Relaxed point defects in Al7Te8Sb2 (C2)

Each is one defect in a periodic cell, named by the atoms that it adds and removes. Nearby atoms may have rearranged, and its site needn't be the most stable one. Unless it was free, the lattice is the bulk crystal's, which may come from another functional.

Al in place of one Te atom (Al29Sb8Te31, charge -1), relaxed in r2SCAN+rVV10:
68
Lattice="14.5217 0 0.0135 -7.1973 -7.3422 10.3636 7.1973 -7.3422 -10.3636" pbc="T T T"
Al 8.36 -7.619 -9.6
Al 12.58 -7.667 -9.392
Al 18.162 -8.704 -7.801
Te 8.362 -5.697 -7.768
Al 11.704 -7.233 -7.036
Sb 15.739 -8.952 -6.77
Al 10.869 -4.909 -6.637
Al 10.395 -9.208 -6.166
Te 5.502 -7.973 -6.032
Te 14.373 -4.673 -5.203
Sb 16.72 -10.952 -4.925
Sb 9.493 -3.464 -4.881
Te 8.853 -8.062 -4.281
Al 4.048 -9.194 -4.156
Sb 13.149 -8.984 -3.701
Al 15.11 -2.905 -3.477
Al 7.803 -10.311 -3.397
Te 2.412 -7.197 -3.433
Al 3.918 -4.998 -3.428
Al 10.769 -8.745 -2.574
Te 6.357 -5.691 -2.566
Te 5.559 -9.87 -2.048
Te 12.934 -2.438 -2.046
Te 2.41 -3.629 -1.694
Al 6.612 -3.213 -1.664
Te 9.674 -10.969 -1.606
Al 13.874 -10.51 -1.619
Te 1.884 -10.346 -0.79
Al 1.988 -7.705 -0.838
Te 9.153 -3.013 -0.826
Al 6.163 -7.616 -0.721
Te 10.579 -6.887 -0.677
Te 7.254 -13.627 -0.167
Te 14.523 -6.288 -0.005
Al 8.37 -7.624 0.626
Te 4.004 -6.799 0.638
Te 11.251 -14.201 0.681
Te 5.432 -3.006 0.711
Te 12.727 -10.384 0.817
Al 12.581 -7.743 0.851
Al 7.927 -3.226 1.56
Te 4.852 -10.873 1.704
Al 0.763 -10.6 1.669
Te 12.083 -3.621 1.673
Te 8.903 -9.824 2.08
Te 1.595 -2.563 2.118
Te 8.176 -5.695 2.449
Al 3.741 -8.625 2.565
Te 12.079 -7.187 3.418
Al 10.574 -4.989 3.397
Al 6.673 -10.146 3.458
Al -0.615 -2.934 3.492
Sb 1.324 -8.848 3.605
Al 10.457 -9.179 4.146
Te 5.595 -7.876 4.362
Sb -2.267 -10.993 4.873
Sb 4.935 -3.731 4.93
Te -0.106 -4.742 5.247
Te 9.016 -7.971 6.026
Al 4.163 -9.099 6.25
Sb -1.267 -8.961 6.678
Te 2.503 -7.151 6.949
Al 4.005 -4.996 7.044
Al -3.645 -8.7 7.814
Te 6.455 -5.666 7.913
Al 2.052 -7.708 9.505
Te -3.888 -6.901 9.713
Al 6.3 -7.573 9.771

Al in place of one Te atom (Al29Sb8Te31, charge -3), loosely relaxed in r2SCAN+rVV10:
68
Lattice="14.5217 0 0.0135 -7.1973 -7.3422 10.3636 7.1973 -7.3422 -10.3636" pbc="T T T"
Al 8.289 -7.608 -9.699
Al 12.447 -7.595 -8.977
Te 8.172 -5.708 -7.854
Al 18.15 -8.719 -7.825
Al 10.76 -5.356 -6.817
Sb 15.747 -8.945 -6.724
Al 12.58 -7.109 -6.471
Al 10.618 -8.762 -6.392
Te 5.481 -7.952 -6.049
Te 14.415 -4.783 -5.205
Sb 9.55 -3.648 -4.983
Sb 16.777 -10.972 -4.908
Te 8.888 -7.972 -4.359
Al 4.076 -9.189 -4.154
Sb 13.162 -8.886 -3.849
Al 7.85 -10.218 -3.474
Al 15.148 -2.897 -3.538
Te 2.434 -7.194 -3.413
Al 3.907 -4.972 -3.362
Al 10.797 -8.711 -2.675
Te 6.346 -5.654 -2.504
Te 5.607 -9.848 -2.062
Te 12.92 -2.514 -2.111
Te 9.685 -10.937 -1.683
Al 13.779 -10.445 -1.661
Te 2.387 -3.601 -1.656
Al 6.564 -3.17 -1.574
Te 1.841 -10.362 -0.81
Al 1.981 -7.74 -0.831
Te 9.119 -3.004 -0.799
Al 6.144 -7.61 -0.693
Te 10.543 -6.914 -0.682
Te 3.33 -14.214 -0.561
Te 7.158 -13.71 -0.17
Te 14.496 -6.333 -0.028
Te 11.246 -14.238 0.629
Al 8.347 -7.628 0.661
Te 3.976 -6.849 0.677
Al 12.538 -7.767 0.848
Te 5.394 -2.97 0.795
Te 12.69 -10.391 0.855
Al 0.723 -10.601 1.635
Al 7.889 -3.195 1.595
Te 4.814 -10.989 1.673
Te 12.114 -3.625 1.666
Te 8.868 -9.828 2.129
Te 1.631 -2.449 2.112
Al 3.735 -8.753 2.55
Te 8.197 -5.676 2.473
Te 12.073 -7.206 3.42
Al 10.609 -4.982 3.402
Al 6.605 -10.289 3.454
Al -0.567 -2.878 3.459
Sb 1.336 -8.943 3.628
Al 10.407 -9.151 4.207
Te 5.594 -7.978 4.336
Sb 4.836 -3.606 4.836
Sb -2.311 -10.964 4.932
Te -0.081 -4.69 5.216
Te 9.037 -7.89 6.11
Al 4.122 -9.211 6.198
Sb -1.277 -8.941 6.738
Te 2.52 -7.196 6.915
Al 4 -4.978 6.937
Al -3.64 -8.654 7.902
Te 6.406 -5.641 7.87
Al 1.991 -7.69 9.487
Al 6.256 -7.62 9.652

Al in place of one Te atom (Al29Sb8Te31, charge +2, atomic moments summing to 0.4 μB), relaxed in r2SCAN+rVV10:
68
Lattice="14.5217 0 0.0135 -7.1973 -7.3422 10.3636 7.1973 -7.3422 -10.3636" pbc="T T T"
Al 8.409 -7.498 -9.812
Al 12.601 -7.776 -9.167
Al 18.2 -8.598 -7.855
Te 8.027 -5.696 -7.881
Sb 15.778 -9.026 -6.843
Al 13.398 -7.467 -6.501
Al 9.685 -9.97 -5.969
Te 5.461 -7.95 -6
Te 14.44 -4.829 -5.174
Sb 16.671 -10.949 -4.887
Sb 9.344 -3.537 -4.67
Te 8.925 -7.908 -4.421
Al 3.999 -9.187 -4.135
Sb 13.078 -8.866 -3.788
Al 15.133 -2.966 -3.455
Al 7.82 -10.117 -3.397
Te 2.408 -7.184 -3.409
Al 3.939 -4.991 -3.416
Al 10.731 -8.596 -2.596
Te 6.368 -5.692 -2.519
Te 5.576 -9.918 -2.08
Te 12.918 -2.508 -2.057
Te 9.686 -10.891 -1.684
Al 13.868 -10.454 -1.703
Te 2.437 -3.64 -1.661
Al 6.585 -3.195 -1.633
Te 1.843 -10.324 -0.796
Al 1.948 -7.678 -0.824
Te 9.142 -3 -0.819
Al 6.175 -7.647 -0.719
Te 10.511 -6.798 -0.669
Te 3.509 -14.194 -0.57
Te 0.019 -6.221 0.061
Te 7.435 -13.663 0.37
Te 11.354 -14.147 0.618
Te 12.61 -10.286 0.7
Al 8.349 -7.661 0.665
Te 4.014 -6.897 0.67
Al 12.539 -7.641 0.845
Te 5.371 -3.082 0.755
Al 7.874 -3.316 1.52
Al 0.565 -10.571 1.563
Te 4.877 -11.128 1.695
Te 11.971 -3.607 1.678
Te 1.531 -2.448 1.918
Te 8.883 -9.864 2.107
Al 3.803 -8.76 2.514
Te 8.112 -5.741 2.502
Al 2.894 -11.635 3.347
Al -0.666 -2.808 3.32
Te 12.08 -7.166 3.449
Al 10.508 -5.023 3.435
Al 6.679 -10.327 3.502
Sb 1.37 -8.995 3.594
Al 10.444 -9.171 4.184
Te 5.574 -8.06 4.372
Sb 4.915 -3.614 4.814
Sb -2.263 -10.976 4.886
Te 0.462 -4.504 4.993
Te 9.002 -7.989 6.094
Al 4.096 -9.149 6.304
Sb -1.268 -8.952 6.697
Te 2.493 -7.117 6.973
Al 4.024 -4.953 6.961
Te 6.467 -5.596 7.779
Al -3.627 -8.694 7.864
Al 2.07 -7.685 9.568
Al 6.33 -7.566 9.594

Al in place of one Te atom (Al29Sb8Te31, charge +4, atomic moments summing to 0.4 μB), loosely relaxed in r2SCAN+rVV10:
68
Lattice="14.5217 0 0.0135 -7.1973 -7.3422 10.3636 7.1973 -7.3422 -10.3636" pbc="T T T"
Al 8.423 -7.55 -9.785
Te 7.97 -5.733 -7.88
Al 18.274 -8.54 -7.817
Sb 15.876 -9.019 -6.755
Te 5.534 -7.952 -5.958
Al 9.699 -10.01 -5.946
Te 14.859 -4.793 -5.331
Sb 16.712 -11 -4.834
Al 14.871 -7.431 -4.804
Sb 9.268 -3.565 -4.59
Te 8.923 -7.901 -4.453
Al 4.115 -9.313 -4.166
Sb 13.012 -8.989 -3.592
Al 3.962 -4.825 -3.511
Al 7.85 -10.102 -3.363
Al 15.106 -2.999 -3.386
Te 2.582 -7.232 -3.302
Al 10.621 -8.488 -2.535
Te 6.299 -5.692 -2.531
Te 12.873 -2.556 -2.058
Te 5.594 -9.929 -2.031
Te 9.764 -10.864 -1.693
Te 2.43 -3.649 -1.656
Al 13.9 -10.565 -1.575
Al 6.549 -3.24 -1.555
Te 3.268 -14.052 -0.877
Te 1.849 -10.333 -0.713
Al 1.819 -7.699 -0.72
Al 6.033 -7.595 -0.684
Te 9.091 -2.909 -0.702
Al 5.685 -0.505 -0.659
Te 10.361 -6.706 -0.633
Te 14.215 -6.273 -0.511
Te 7.432 -13.603 0.389
Te 11.396 -14.115 0.637
Te 12.557 -10.283 0.73
Al 8.188 -7.554 0.71
Te 3.869 -6.866 0.737
Al 12.422 -7.619 0.794
Te 5.265 -2.796 0.779
Al 0.501 -10.591 1.631
Al 7.709 -3.163 1.572
Te 4.751 -11.213 1.686
Te 11.95 -3.574 1.694
Te 1.575 -2.489 1.923
Te 8.811 -9.83 1.988
Al 3.717 -8.815 2.526
Te 8.006 -5.608 2.539
Al 6.614 -10.382 3.336
Al -0.638 -2.816 3.311
Al 2.788 -11.648 3.402
Te 12.052 -7.151 3.407
Al 10.47 -5.014 3.403
Sb 1.306 -9.026 3.672
Al 10.444 -9.233 4.053
Te 5.552 -8.172 4.35
Sb -2.257 -11.024 4.705
Sb 4.979 -3.587 4.811
Te 0.471 -4.489 5.028
Te 8.905 -8.11 5.909
Al 4.048 -9.183 6.311
Sb -1.239 -8.762 6.985
Te 2.522 -7.098 6.978
Al 4.09 -4.961 6.954
Al -3.775 -8.682 7.728
Te 6.514 -5.653 7.796
Al 2.091 -7.582 9.58
Al 6.342 -7.615 9.628

Al in place of one Te atom (Al29Sb8Te31, charge -2, atomic moments summing to 0.3 μB), loosely relaxed in r2SCAN+rVV10:
68
Lattice="14.5217 0 0.0135 -7.1973 -7.3422 10.3636 7.1973 -7.3422 -10.3636" pbc="T T T"
Al 8.311 -7.596 -9.619
Al 12.597 -7.595 -9.186
Al 18.158 -8.715 -7.808
Te 8.221 -5.671 -7.8
Sb 15.752 -8.962 -6.733
Al 12.187 -7.195 -6.697
Al 10.744 -5.112 -6.73
Al 10.506 -9.051 -6.27
Te 5.495 -7.963 -6.041
Te 14.374 -4.732 -5.178
Sb 16.767 -10.969 -4.905
Sb 9.499 -3.528 -4.924
Te 8.878 -8.018 -4.347
Al 4.07 -9.186 -4.15
Sb 13.141 -8.943 -3.837
Al 15.128 -2.918 -3.486
Al 7.83 -10.26 -3.44
Te 2.435 -7.185 -3.428
Al 3.934 -4.979 -3.389
Al 10.785 -8.724 -2.641
Te 6.369 -5.663 -2.513
Te 5.594 -9.849 -2.052
Te 12.927 -2.465 -2.068
Al 13.83 -10.458 -1.672
Te 2.41 -3.624 -1.665
Te 9.683 -10.943 -1.645
Al 6.595 -3.175 -1.603
Te 1.855 -10.341 -0.807
Al 1.987 -7.711 -0.842
Te 9.143 -3.002 -0.799
Al 6.152 -7.608 -0.69
Te 10.545 -6.9 -0.69
Te 3.312 -14.232 -0.556
Te 7.123 -13.728 -0.428
Te 14.497 -6.306 -0.047
Te 11.219 -14.21 0.665
Al 8.359 -7.643 0.656
Te 3.985 -6.821 0.668
Te 12.697 -10.369 0.803
Al 12.549 -7.741 0.839
Te 5.429 -2.965 0.77
Al 0.722 -10.578 1.643
Al 7.919 -3.227 1.592
Te 4.82 -10.951 1.696
Te 12.104 -3.623 1.673
Te 8.89 -9.844 2.117
Te 1.609 -2.503 2.114
Te 8.203 -5.699 2.474
Al 3.734 -8.699 2.557
Te 12.085 -7.2 3.417
Al 10.606 -4.989 3.407
Al 6.633 -10.238 3.46
Al -0.586 -2.909 3.481
Sb 1.322 -8.871 3.609
Al 10.443 -9.17 4.187
Te 5.603 -7.939 4.337
Sb -2.267 -10.965 4.917
Sb 4.875 -3.729 4.883
Te -0.099 -4.717 5.24
Te 9.025 -7.949 6.079
Al 4.157 -9.16 6.215
Sb -1.273 -8.925 6.733
Te 2.53 -7.179 6.907
Al 4.006 -5.002 7.013
Al -3.642 -8.667 7.893
Te 6.436 -5.652 7.9
Al 2.033 -7.698 9.464
Al 6.268 -7.584 9.731

Sb in place of one Al atom (Al27Sb9Te32, charge +2), loosely relaxed in r2SCAN+rVV10:
68
Lattice="14.5217 0 0.0135 -7.1973 -7.3422 10.3636 7.1973 -7.3422 -10.3636" pbc="T T T"
Sb 8.227 -7.579 -9.799
Al 12.526 -7.784 -9.467
Al 18.122 -8.725 -7.779
Te 8.099 -5.605 -7.804
Al 10.623 -4.958 -6.956
Te 12.042 -7.199 -6.938
Sb 15.732 -8.973 -6.698
Al 10.383 -9.158 -6.152
Te 5.466 -7.937 -6.024
Te 14.444 -4.702 -5.138
Sb 16.747 -10.979 -4.891
Sb 9.512 -3.663 -4.903
Te 8.956 -7.9 -4.312
Al 4.027 -9.174 -4.135
Sb 13.206 -8.925 -3.669
Al 7.899 -10.22 -3.509
Al 15.149 -2.892 -3.465
Te 2.398 -7.187 -3.401
Al 3.915 -5.005 -3.388
Al 10.825 -8.681 -2.544
Te 6.351 -5.698 -2.526
Te 5.656 -9.894 -2.14
Te 12.908 -2.535 -2.048
Te 9.688 -10.952 -1.673
Al 13.855 -10.485 -1.608
Te 2.415 -3.603 -1.637
Al 6.586 -3.229 -1.628
Te 1.886 -10.374 -0.817
Al 1.995 -7.719 -0.82
Te 9.117 -3.022 -0.782
Al 6.213 -7.662 -0.722
Te 10.594 -6.843 -0.648
Te 7.081 -13.695 -0.322
Te 0.104 -6.291 0.192
Al 8.395 -7.646 0.65
Te 4.046 -6.887 0.645
Te 11.113 -14.156 0.699
Te 12.665 -10.366 0.796
Te 5.397 -3.057 0.794
Al 12.582 -7.71 0.882
Te 4.883 -10.963 1.644
Al 0.681 -10.464 1.562
Al 7.934 -3.255 1.635
Te 12.069 -3.618 1.67
Te 8.915 -9.86 2.086
Te 1.574 -2.54 2.146
Te 8.17 -5.731 2.493
Al 3.754 -8.708 2.55
Al 10.574 -5.019 3.419
Al 6.697 -10.246 3.476
Te 12.108 -7.189 3.463
Al -0.713 -2.877 3.498
Sb 1.351 -8.958 3.649
Al 10.46 -9.179 4.153
Te 5.603 -7.974 4.351
Sb -2.276 -11 4.909
Sb 5.012 -3.627 4.892
Te 0.273 -4.68 5.044
Te 9.02 -7.951 6.047
Al 4.166 -9.229 6.195
Sb -1.212 -8.97 6.685
Te 2.55 -7.21 6.897
Al 3.986 -4.97 6.944
Al -3.613 -8.763 7.738
Te 6.472 -5.63 7.811
Al 1.978 -7.739 9.438
Al 5.897 -7.53 9.492
Te -3.765 -6.825 9.623

Sb in place of one Al atom (Al27Sb9Te32, charge -2), relaxed in r2SCAN+rVV10:
68
Lattice="14.5217 0 0.0135 -7.1973 -7.3422 10.3636 7.1973 -7.3422 -10.3636" pbc="T T T"
Al 12.559 -7.381 -9.68
Te 18.834 -6.956 -9.674
Al 18.253 -8.742 -7.78
Te 11.809 -7.172 -7.073
Sb 15.827 -8.905 -6.711
Al 10.289 -9.283 -6.344
Te 5.58 -8.109 -5.98
Te 14.435 -4.755 -5.235
Sb 16.724 -11.005 -4.89
Sb 9.482 -3.55 -4.894
Te 8.896 -8.078 -4.382
Al 4.104 -9.325 -4.127
Sb 13.16 -8.881 -3.626
Te 2.504 -7.304 -3.461
Al 3.972 -5.089 -3.519
Al 15.174 -3.038 -3.476
Al 7.807 -10.307 -3.393
Al 10.75 -8.71 -2.565
Te 6.4 -5.654 -2.509
Te 12.991 -2.488 -2.058
Te 5.625 -9.802 -1.978
Te 2.426 -3.941 -1.767
Al 6.572 -3.141 -1.672
Te 9.681 -10.968 -1.62
Al 13.865 -10.438 -1.565
Te 4.028 -13.487 -1.211
Al 1.924 -7.619 -0.873
Te 9.122 -2.951 -0.799
Te 1.83 -10.238 -0.667
Al 6.084 -7.533 -0.66
Te 10.42 -6.839 -0.699
Te 14.328 -6.274 -0.263
Sb 1.901 -0.604 0.049
Al 8.254 -7.561 0.696
Te 3.912 -6.757 0.699
Te 5.385 -2.748 0.7
Te 7.77 -13.698 0.751
Te 12.598 -10.302 0.807
Al 12.454 -7.679 0.798
Al 7.888 -3.081 1.585
Te 4.761 -10.869 1.723
Te 12.061 -3.709 1.712
Al 0.587 -10.432 1.773
Te 8.801 -9.773 2.101
Te 1.533 -2.981 2.164
Te 0.775 -12.897 2.398
Te 8.039 -5.589 2.461
Al 3.68 -8.601 2.622
Al 3.122 -12.29 3.341
Te 11.982 -7.203 3.384
Al 10.475 -5.016 3.402
Al 6.598 -10.21 3.514
Al -0.634 -3.13 3.572
Sb 1.303 -8.784 3.751
Al 10.392 -9.212 4.189
Te 5.568 -7.911 4.405
Sb -2.254 -10.966 4.86
Sb 4.996 -3.583 4.93
Te -0.297 -4.845 5.472
Te 8.953 -8.04 6.074
Al 4.156 -9.176 6.284
Sb -1.564 -8.924 6.783
Al 4.032 -4.958 7
Te 2.544 -7.163 7.058
Te 6.501 -5.573 7.869
Al -3.918 -8.647 8.139
Al 6.638 -7.613 9.587
Al 2.262 -7.662 9.659

Sb in place of one Al atom (Al27Sb9Te32, charge -4), loosely relaxed in r2SCAN+rVV10:
68
Lattice="14.5217 0 0.0135 -7.1973 -7.3422 10.3636 7.1973 -7.3422 -10.3636" pbc="T T T"
Al 8.216 -7.601 -9.687
Al 12.402 -7.746 -9.549
Te 8.091 -5.702 -7.791
Al 18.144 -8.568 -7.742
Te 11.956 -7.215 -6.959
Al 10.523 -4.95 -6.926
Sb 15.754 -8.896 -6.653
Al 10.32 -9.175 -6.18
Te 5.457 -7.913 -5.926
Sb 17.74 -4.781 -5.767
Te 13.964 -4.677 -5.018
Sb 16.792 -10.942 -4.897
Sb 9.545 -3.532 -4.885
Te 8.93 -7.922 -4.282
Al 3.931 -9.06 -4.026
Al 16.156 -3.611 -4.047
Sb 13.177 -8.936 -3.596
Al 7.81 -10.204 -3.447
Te 2.312 -7.205 -3.251
Te 6.28 -5.605 -2.673
Al 10.781 -8.694 -2.5
Te 5.628 -9.752 -2.048
Te 12.944 -2.463 -2.042
Te 9.627 -10.949 -1.636
Al 6.53 -3.28 -1.616
Al 13.831 -10.537 -1.549
Te 2.313 -3.652 -1.543
Al 1.958 -7.787 -0.803
Al 6.181 -7.392 -0.826
Te 1.815 -10.435 -0.667
Te 9.1 -3.006 -0.733
Te 10.535 -6.848 -0.622
Te 7.25 -13.665 0.116
Te 0.048 -6.328 0.171
Al 8.255 -7.535 0.645
Te 11.188 -14.094 0.7
Te 3.995 -6.861 0.663
Te 5.363 -3.035 0.841
Te 12.624 -10.321 0.864
Al 12.528 -7.66 0.948
Te 4.848 -10.953 1.698
Al 0.618 -10.559 1.723
Te 12.078 -3.472 1.681
Al 7.899 -3.136 1.655
Te 8.81 -9.733 2.042
Te 1.548 -2.469 2.135
Te 8.15 -5.618 2.499
Al 3.795 -8.654 2.567
Te 12.002 -7.107 3.448
Al 10.581 -4.913 3.373
Al 6.67 -10.222 3.544
Al -0.675 -2.832 3.54
Sb 1.388 -8.875 3.63
Al 10.59 -9.446 4.093
Te 5.592 -7.916 4.381
Sb -1.596 -10.552 4.784
Sb 4.943 -3.619 4.966
Te 0.016 -4.675 5.203
Te 9.082 -8.241 5.948
Al 4.239 -9.18 6.328
Sb -1.264 -8.738 7.004
Te 2.49 -7.182 6.976
Al 3.971 -4.994 7.025
Al -3.75 -8.888 7.876
Te 6.403 -5.666 7.918
Al 2.026 -7.725 9.551
Al 6.133 -7.668 9.708
Te -3.993 -6.883 9.679

Sb in place of one Al atom (Al27Sb9Te32, charge -6), loosely relaxed in r2SCAN+rVV10:
68
Lattice="14.5217 0 0.0135 -7.1973 -7.3422 10.3636 7.1973 -7.3422 -10.3636" pbc="T T T"
Al 8.354 -7.467 -9.639
Al 12.575 -7.662 -9.504
Al 18.28 -8.773 -7.822
Sb 15.795 -8.943 -6.891
Te 12.088 -7.116 -6.946
Al 10.517 -9.092 -6.159
Te 5.59 -7.914 -6.042
Sb 16.765 -10.946 -5.078
Te 14.609 -4.735 -5.089
Sb 9.726 -3.741 -4.851
Al 4.077 -9.233 -4.279
Te 8.994 -7.913 -4.306
Al 7.886 -10.195 -3.466
Sb 13.158 -8.889 -3.54
Te 2.517 -7.2 -3.526
Al 3.973 -4.966 -3.371
Al 15.176 -2.891 -3.404
Al 10.77 -8.598 -2.381
Te 6.361 -5.705 -2.425
Te 5.59 -9.867 -2.179
Te 13.007 -2.506 -1.956
Te 9.682 -10.953 -1.659
Te 2.454 -3.654 -1.585
Al 6.647 -3.21 -1.583
Al 13.834 -10.498 -1.528
Al 1.963 -7.672 -0.929
Te 9.234 -3.114 -0.932
Te 14.145 -6.539 -0.821
Te 3.348 -14.144 -0.66
Te 1.795 -10.308 -0.678
Al 5.96 -7.689 -0.566
Te 10.412 -6.881 -0.465
Te 7.346 -13.694 -0.182
Te 11.275 -14.233 0.631
Al 8.177 -7.672 0.728
Te 3.799 -6.92 0.708
Te 12.559 -10.402 0.768
Te 5.528 -2.902 0.774
Al 13.182 -7.83 1.248
Te 5.191 -11.186 1.558
Al 8.382 -3.579 1.618
Te 12.43 -3.525 1.64
Al 0.646 -10.254 1.838
Te 8.876 -9.886 2.149
Te 1.796 -2.349 2.105
Te 7.23 -5.831 2.327
Te 0.96 -12.88 2.512
Al 10.236 -4.731 2.874
Sb 2.77 -9.21 3.211
Al 3.425 -12.139 3.254
Te 11.643 -6.948 3.339
Sb 0.183 -8.085 3.416
Al 6.652 -10.317 3.513
Al -0.42 -2.805 3.459
Al 10.409 -9.112 4.165
Te 5.884 -8.092 4.584
Sb -2.246 -10.882 4.936
Sb 5.039 -3.601 4.965
Te 0.191 -4.657 5.138
Al 4.308 -9.291 6.221
Te 9.106 -7.968 6.193
Sb -1.186 -8.931 6.765
Te 2.63 -7.26 6.877
Al 4.011 -4.986 6.971
Al -3.557 -8.758 7.915
Te 6.45 -5.636 7.88
Al 2.113 -7.829 9.43
Al 6.316 -7.583 9.714

Sb in place of one Al atom (Al27Sb9Te32, charge +1, atomic moments summing to 0.6 μB), relaxed in r2SCAN+rVV10:
68
Lattice="14.5217 0 0.0135 -7.1973 -7.3422 10.3636 7.1973 -7.3422 -10.3636" pbc="T T T"
Sb 8.467 -7.717 -9.813
Al 12.538 -7.664 -9.614
Te 18.465 -6.839 -9.638
Te 8.071 -5.665 -7.884
Al 18.152 -8.725 -7.763
Te 11.936 -7.248 -7.037
Al 10.543 -4.992 -6.973
Sb 15.741 -8.935 -6.711
Al 10.356 -9.257 -6.191
Te 5.492 -8.001 -5.989
Te 14.463 -4.705 -5.165
Sb 16.718 -10.952 -4.886
Sb 9.509 -3.661 -4.903
Te 8.919 -8.009 -4.333
Al 4.027 -9.183 -4.1
Sb 13.188 -8.92 -3.672
Al 15.143 -2.882 -3.487
Al 7.84 -10.29 -3.441
Te 2.411 -7.163 -3.387
Al 3.926 -4.976 -3.39
Al 10.801 -8.707 -2.559
Te 6.364 -5.673 -2.537
Te 5.625 -9.853 -2.055
Te 12.938 -2.513 -2.042
Te 9.703 -10.976 -1.663
Te 2.448 -3.513 -1.669
Al 6.615 -3.19 -1.68
Al 13.862 -10.488 -1.628
Te 3.584 -13.964 -0.98
Te 1.879 -10.335 -0.813
Al 1.986 -7.685 -0.81
Te 9.137 -3.001 -0.792
Al 6.179 -7.603 -0.705
Te 10.556 -6.839 -0.687
Te 7.365 -13.573 0.055
Te 0.073 -6.261 0.157
Al 8.363 -7.599 0.647
Te 4.02 -6.835 0.676
Te 5.395 -2.961 0.716
Te 12.656 -10.341 0.772
Al 12.557 -7.69 0.837
Al 0.666 -10.498 1.565
Al 7.914 -3.192 1.608
Te 4.843 -10.966 1.659
Te 12.048 -3.645 1.699
Te 8.865 -9.84 2.044
Te 1.538 -2.817 2.25
Al 3.732 -8.699 2.548
Te 8.116 -5.678 2.474
Te 12.044 -7.2 3.412
Al 10.522 -5.01 3.427
Al 6.668 -10.249 3.469
Sb 1.334 -8.97 3.642
Al -0.736 -3.001 3.587
Al 10.428 -9.208 4.109
Te 5.578 -7.979 4.353
Sb -2.302 -11.034 4.853
Sb 5.037 -3.646 4.906
Te -0.069 -4.805 5.288
Te 9.012 -7.949 5.987
Al 4.157 -9.225 6.228
Sb -1.192 -8.999 6.584
Te 2.538 -7.213 6.944
Al 4.013 -4.997 6.956
Al -3.569 -8.667 7.67
Te 6.484 -5.643 7.843
Al 2.077 -7.707 9.522
Al 6.128 -7.559 9.607

Sb in place of one Al atom (Al27Sb9Te32, charge -1, atomic moments summing to 0.4 μB), relaxed in r2SCAN+rVV10:
68
Lattice="14.5217 0 0.0135 -7.1973 -7.3422 10.3636 7.1973 -7.3422 -10.3636" pbc="T T T"
Al 12.499 -7.514 -9.697
Te 18.644 -6.889 -9.627
Al 18.182 -8.706 -7.738
Te 11.81 -7.252 -7.083
Al 10.393 -4.986 -7.031
Sb 15.758 -8.886 -6.691
Al 10.285 -9.323 -6.257
Te 5.539 -8.04 -5.968
Te 14.548 -4.69 -5.179
Sb 16.702 -10.934 -4.854
Sb 9.484 -3.597 -4.931
Te 8.882 -8.079 -4.344
Al 4.047 -9.193 -4.085
Sb 13.155 -8.912 -3.626
Al 15.179 -2.861 -3.474
Al 7.78 -10.309 -3.361
Te 2.456 -7.149 -3.395
Al 3.962 -4.953 -3.435
Al 10.751 -8.724 -2.544
Te 6.388 -5.67 -2.538
Te 12.954 -2.498 -2.078
Te 5.587 -9.782 -1.97
Te 2.541 -3.467 -1.711
Al 6.63 -3.172 -1.717
Te 9.671 -10.982 -1.608
Al 13.867 -10.478 -1.582
Te 3.791 -13.766 -1.204
Al 1.934 -7.62 -0.826
Te 9.14 -2.969 -0.78
Te 1.855 -10.245 -0.726
Al 6.112 -7.525 -0.656
Te 10.455 -6.824 -0.702
Te 14.397 -6.208 -0.199
Sb 1.54 -0.751 0.409
Te 7.623 -13.681 0.627
Al 8.29 -7.54 0.697
Te 3.94 -6.77 0.715
Te 5.406 -2.842 0.663
Te 12.637 -10.264 0.802
Al 12.5 -7.631 0.795
Al 7.896 -3.107 1.607
Te 4.832 -10.942 1.697
Al 0.636 -10.445 1.7
Te 12.03 -3.657 1.741
Te 8.829 -9.783 2.059
Te 0.851 -12.938 2.336
Te 1.471 -3.071 2.307
Te 8.057 -5.602 2.502
Al 3.736 -8.667 2.578
Te 12.021 -7.171 3.38
Al 6.65 -10.232 3.501
Al 10.479 -4.986 3.452
Sb 1.355 -8.826 3.686
Al -0.741 -3.103 3.667
Al 10.438 -9.21 4.111
Te 5.582 -7.951 4.391
Sb -2.285 -11.064 4.772
Sb 5.001 -3.635 4.957
Te -0.34 -4.851 5.516
Te 9.035 -7.927 5.969
Al 4.13 -9.201 6.256
Sb -1.174 -9.035 6.507
Te 2.523 -7.184 7.031
Al 4.03 -4.992 7.033
Al -3.502 -8.555 7.658
Te 6.484 -5.649 7.947
Al 2.165 -7.672 9.629
Al 6.399 -7.667 9.719
